Relaxed structures: Sr3ZnSb2O9

In Sr3ZnSb2O9, every Zn atom was replaced by Co, Ni, Cd or Hg. Each began in the structure of Sr3ZnSb2O9, and the atoms and the lattice relaxed within its symmetry.

Sr3ZnSb2O9 (P-3m1), unstable to distortion according to a learned potential, relaxed in PBEsol (VASP):
{"group": "P-3m1", "cell": {"a": 5.653, "c": 6.967}, "sites": [["O", "3e", 0, 0.5, 0], ["O", "6i", 0.1681, 0.3362, 0.6741], ["Sb", "2d", "1/3", "2/3", 0.8276], ["Sr", "1a", 0, 0, 0], ["Sr", "2d", "1/3", "2/3", 0.3512], ["Zn", "1b", 0, 0, 0.5]]}

Sr3ZnSb2O9 (P-3m1), unstable to distortion according to a learned potential, relaxed in r2SCAN (VASP):
{"group": "P-3m1", "cell": {"a": 5.654, "c": 6.969}, "sites": [["O", "3e", 0, 0.5, 0], ["O", "6i", 0.169, 0.338, 0.6755], ["Sb", "2d", "1/3", "2/3", 0.8284], ["Sr", "1a", 0, 0, 0], ["Sr", "2d", "1/3", "2/3", 0.3507], ["Zn", "1b", 0, 0, 0.5]]}

Sr3NiSb2O9 (P-3m1), spin-polarized, unstable to distortion according to a learned potential, relaxed in PBEsol (VASP):
{"group": "P-3m1", "cell": {"a": 5.619, "c": 6.937}, "sites": [["Ni", "1b", 0, 0, 0.5], ["O", "3e", 0, 0.5, 0], ["O", "6i", 0.1667, 0.3334, 0.6717], ["Sb", "2d", "1/3", "2/3", 0.8257], ["Sr", "1a", 0, 0, 0], ["Sr", "2d", "1/3", "2/3", 0.3516]]}

Sr3CdSb2O9 (P-3m1), unstable to distortion according to a learned potential, relaxed in PBEsol (VASP):
{"group": "P-3m1", "cell": {"a": 5.767, "c": 7.156}, "sites": [["Cd", "1b", 0, 0, 0.5], ["O", "3e", 0, 0.5, 0], ["O", "6i", 0.1725, 0.345, 0.686], ["Sb", "2d", "1/3", "2/3", 0.8358], ["Sr", "1a", 0, 0, 0], ["Sr", "2d", "1/3", "2/3", 0.3482]]}

Sr3CdSb2O9 (P-3m1), unstable to distortion according to a learned potential, relaxed in r2SCAN (VASP):
{"group": "P-3m1", "cell": {"a": 5.769, "c": 7.161}, "sites": [["Cd", "1b", 0, 0, 0.5], ["O", "3e", 0, 0.5, 0], ["O", "6i", 0.1734, 0.3469, 0.6873], ["Sb", "2d", "1/3", "2/3", 0.8366], ["Sr", "1a", 0, 0, 0], ["Sr", "2d", "1/3", "2/3", 0.3479]]}

Sr3HgSb2O9 (P-3m1), unstable to distortion according to a learned potential, relaxed in PBEsol (VASP):
{"group": "P-3m1", "cell": {"a": 5.732, "c": 7.479}, "sites": [["Hg", "1b", 0, 0, 0.5], ["O", "3e", 0, 0.5, 0], ["O", "6i", 0.1671, 0.3341, 0.7033], ["Sb", "2d", "1/3", "2/3", 0.8369], ["Sr", "1a", 0, 0, 0], ["Sr", "2d", "1/3", "2/3", 0.3095]]}

Sr3HgSb2O9 (P-3m1), unstable to distortion according to a learned potential, relaxed in r2SCAN (VASP):
{"group": "P-3m1", "cell": {"a": 5.777, "c": 7.329}, "sites": [["Hg", "1b", 0, 0, 0.5], ["O", "3e", 0, 0.5, 0], ["O", "6i", 0.1725, 0.345, 0.6963], ["Sb", "2d", "1/3", "2/3", 0.8397], ["Sr", "1a", 0, 0, 0], ["Sr", "2d", "1/3", "2/3", 0.3368]]}

Sr3CdSb2O9 (P-3m1), held on the lattice of Sr3ZnSb2O9, relaxed in HSE06 (VASP):
{"group": "P-3m1", "cell": {"a": 5.654, "c": 6.975}, "sites": [["Cd", "1b", 0, 0, 0.5], ["O", "3e", 0, 0.5, 0], ["O", "6i", 0.1728, 0.3456, 0.6861], ["Sb", "2d", "1/3", "2/3", 0.8372], ["Sr", "1a", 0, 0, 0], ["Sr", "2d", "1/3", "2/3", 0.3513]]}

Sr3CdSb2O9 (P-3m1), held on the lattice of Sr3ZnSb2O9, relaxed in PBEsol (VASP):
{"group": "P-3m1", "cell": {"a": 5.653, "c": 6.967}, "sites": [["Cd", "1b", 0, 0, 0.5], ["O", "3e", 0, 0.5, 0], ["O", "6i", 0.1717, 0.3433, 0.6846], ["Sb", "2d", "1/3", "2/3", 0.8364], ["Sr", "1a", 0, 0, 0], ["Sr", "2d", "1/3", "2/3", 0.3511]]}

Sr3CdSb2O9 (P-3m1), held on the lattice of Sr3ZnSb2O9, relaxed in r2SCAN (VASP):
{"group": "P-3m1", "cell": {"a": 5.654, "c": 6.969}, "sites": [["Cd", "1b", 0, 0, 0.5], ["O", "3e", 0, 0.5, 0], ["O", "6i", 0.1726, 0.3452, 0.6857], ["Sb", "2d", "1/3", "2/3", 0.8372], ["Sr", "1a", 0, 0, 0], ["Sr", "2d", "1/3", "2/3", 0.3509]]}
